Relaxed structures: P63/mmc Er(10-10) on P63/mmc SrCuAs(11-20)

6 cells of Er(10-10) on 2 of SrCuAs(11-20), with [1-210] along [1-100]; the film is strained by +2.9% and +2.9% in the plane and −2.1% along its normal. The learned potential PET-MAD placed the film on the substrate, for up to three pairs of terminations. DFT then relaxed up to 6 Å on each side of the interface, with the rest of the substrate held and the rest of the film rigid, and the same atoms of each slab alone.

The interface (As44Cu44Er48Sr44), relaxed in r2SCAN+rVV10:
180
Lattice="7.3473 0 0 0 17.0247 0 0 0 48" pbc="T T F"
Sr 0.003 -0.001 7.202
As 2.3 2.123 7.164
Sr 0 4.257 7.201
As 5.05 6.378 7.165
Sr 0.003 8.511 7.202
As 2.3 10.636 7.164
Sr 0 12.769 7.201
As 5.05 14.89 7.165
Cu 4.589 2.126 7.528
Cu 2.756 6.377 7.526
Cu 4.589 10.639 7.528
Cu 2.756 14.89 7.526
Sr 3.672 -0.001 9.328
Cu 1.273 2.129 9.321
As 6.165 2.127 9.291
Sr 3.673 4.254 9.331
As 1.184 6.384 9.296
Cu 6.076 6.385 9.322
Sr 3.672 8.511 9.328
Cu 1.273 10.642 9.321
As 6.165 10.64 9.291
Sr 3.673 12.766 9.331
As 1.184 14.896 9.296
Cu 6.076 14.898 9.322
Sr 7.346 0 11.44
As 2.443 2.125 11.449
Cu 4.895 2.128 11.429
Sr 0.001 4.254 11.441
Cu 2.455 6.385 11.431
Sr 7.346 8.512 11.44
As 2.443 10.638 11.449
Cu 4.895 10.64 11.429
Sr 0.001 12.767 11.441
Cu 2.455 14.897 11.431
As 4.906 6.382 11.45
As 4.906 14.895 11.45
Sr 3.674 0 13.542
Cu 1.225 2.128 13.542
As 6.123 2.128 13.542
Sr 3.674 4.256 13.542
As 1.225 6.384 13.542
Cu 6.123 6.384 13.542
Sr 3.674 8.512 13.542
Cu 1.225 10.64 13.542
As 6.123 10.64 13.542
Sr 3.674 12.768 13.542
As 1.225 14.897 13.542
Cu 6.123 14.897 13.542
Sr 0 0 15.663
As 2.449 2.128 15.663
Cu 4.898 2.128 15.663
Sr 0 4.256 15.663
Cu 2.449 6.384 15.663
As 4.898 6.384 15.663
Sr 0 8.512 15.663
As 2.449 10.64 15.663
Cu 4.898 10.64 15.663
Sr 0 12.768 15.663
Cu 2.449 14.897 15.663
As 4.898 14.897 15.663
Sr 3.674 0 17.784
Cu 1.225 2.128 17.784
As 6.123 2.128 17.784
Sr 3.674 4.256 17.784
As 1.225 6.384 17.784
Cu 6.123 6.384 17.784
Sr 3.674 8.512 17.784
Cu 1.225 10.64 17.784
As 6.123 10.64 17.784
Sr 3.674 12.768 17.784
As 1.225 14.897 17.784
Cu 6.123 14.897 17.784
Sr 0 0 19.905
As 2.449 2.128 19.905
Cu 4.898 2.128 19.905
Sr 0 4.256 19.905
Cu 2.449 6.384 19.905
As 4.898 6.384 19.905
Sr 0 8.512 19.905
As 2.449 10.64 19.905
Cu 4.898 10.64 19.905
Sr 0 12.768 19.905
Cu 2.449 14.897 19.905
As 4.898 14.897 19.905
Sr 3.674 0 22.026
Cu 1.225 2.128 22.026
As 6.123 2.128 22.026
Sr 3.674 4.256 22.026
As 1.225 6.384 22.026
Cu 6.123 6.384 22.026
Sr 3.674 8.512 22.026
Cu 1.225 10.64 22.026
As 6.123 10.64 22.026
Sr 3.674 12.768 22.026
As 1.225 14.897 22.026
Cu 6.123 14.897 22.026
Sr 0.011 0.004 24.136
Cu 4.877 2.119 24.124
Sr 0.003 4.204 24.077
Cu 2.409 6.382 24.14
As 4.817 6.386 24.123
Sr 0.015 8.575 24.1
Sr 0.016 12.773 24.14
Cu 2.476 14.925 24.137
As 4.905 14.907 24.109
As 2.458 2.141 24.171
As 2.463 10.617 24.164
Cu 4.902 10.633 24.17
Cu 6.238 6.415 25.939
Cu 6.198 14.889 26.124
As 6.086 2.126 26.193
As 1.292 14.959 26.242
Cu 1.207 2.185 26.265
As 1.24 6.366 26.259
Cu 1.234 10.603 26.268
As 6.102 10.621 26.296
Sr 3.655 12.759 26.304
Sr 3.674 0.021 26.424
Sr 3.602 4.257 26.381
Sr 3.657 8.485 26.442
Sr 6.999 4.357 28.024
Sr 7.294 8.374 28.164
Sr 0.151 12.8 28.207
As 5.077 14.722 28.187
Sr 7.314 0.074 28.272
As 2.394 10.604 28.5
As 2.211 2.399 28.588
Cu 5.053 11.115 28.688
Cu 2.475 14.807 28.7
Cu 2.14 5.995 28.922
As 4.637 6.537 28.942
Cu 4.39 1.297 29.369
Er 4.189 3.955 30.409
Er 4.286 9.241 30.368
Er 4.421 15.55 30.628
Er 0.946 3.866 30.783
Er 0.794 9.852 30.947
Er 2.763 12.451 30.934
Er 0.818 15.099 31.113
Er 2.509 1.05 31.449
Er 6.328 6.664 31.411
Er 6.062 12.325 31.443
Er 2.511 6.727 31.545
Er 6.184 1.197 31.634
Er 2.654 3.849 33.544
Er 6.216 3.974 33.534
Er 2.705 9.549 33.513
Er 6.196 9.453 33.532
Er 2.696 15.267 33.645
Er 6.191 15.258 33.62
Er 0.752 12.373 34.215
Er 4.438 6.712 34.449
Er 4.442 12.378 34.429
Er 0.738 1.084 34.478
Er 4.426 1.071 34.503
Er 0.759 6.699 34.487
Er 0.759 3.892 36.533
Er 4.433 3.892 36.533
Er 0.759 9.567 36.533
Er 4.433 9.567 36.533
Er 0.759 15.242 36.533
Er 4.433 15.242 36.533
Er 2.594 1.056 37.558
Er 6.267 1.056 37.558
Er 2.594 6.731 37.558
Er 6.267 6.731 37.558
Er 2.594 12.406 37.558
Er 6.267 12.406 37.558
Er 2.589 3.889 39.551
Er 6.262 3.889 39.551
Er 2.589 9.564 39.551
Er 6.262 9.564 39.551
Er 2.589 15.239 39.551
Er 6.262 15.239 39.551
Er 0.75 1.056 40.589
Er 4.424 1.056 40.589
Er 0.75 6.73 40.589
Er 4.424 6.73 40.589
Er 0.75 12.405 40.589
Er 4.424 12.405 40.589

The strained slab of P63/mmc Er(10-10) alone (Er48), relaxed in r2SCAN+rVV10:
48
Lattice="7.3473 0 0 0 17.0247 0 0 0 24" pbc="T T F"
Er 0.716 3.895 7.089
Er 4.39 3.895 7.089
Er 0.716 9.57 7.089
Er 4.39 9.57 7.089
Er 0.716 15.245 7.089
Er 4.39 15.245 7.089
Er 2.553 1.058 8.101
Er 6.226 1.058 8.101
Er 2.553 6.733 8.101
Er 6.226 6.733 8.101
Er 2.553 12.408 8.101
Er 6.226 12.408 8.101
Er 2.553 3.895 10.001
Er 6.227 3.895 10.001
Er 2.553 9.57 10.001
Er 6.227 9.57 10.001
Er 2.553 15.245 10.001
Er 6.227 15.245 10.001
Er 0.716 1.058 11.016
Er 4.39 1.058 11.016
Er 0.716 6.733 11.016
Er 4.39 6.733 11.016
Er 0.716 12.408 11.016
Er 4.39 12.408 11.016
Er 0.719 3.896 13.093
Er 4.393 3.896 13.093
Er 0.719 9.571 13.093
Er 4.393 9.571 13.093
Er 0.719 15.246 13.093
Er 4.393 15.246 13.093
Er 2.554 1.061 14.118
Er 6.228 1.061 14.118
Er 2.554 6.736 14.118
Er 6.228 6.736 14.118
Er 2.554 12.41 14.118
Er 6.228 12.41 14.118
Er 2.549 3.894 16.111
Er 6.223 3.894 16.111
Er 2.549 9.568 16.111
Er 6.223 9.568 16.111
Er 2.549 15.243 16.111
Er 6.223 15.243 16.111
Er 0.711 1.06 17.149
Er 4.384 1.06 17.149
Er 0.711 6.735 17.149
Er 4.384 6.735 17.149
Er 0.711 12.41 17.149
Er 4.384 12.41 17.149
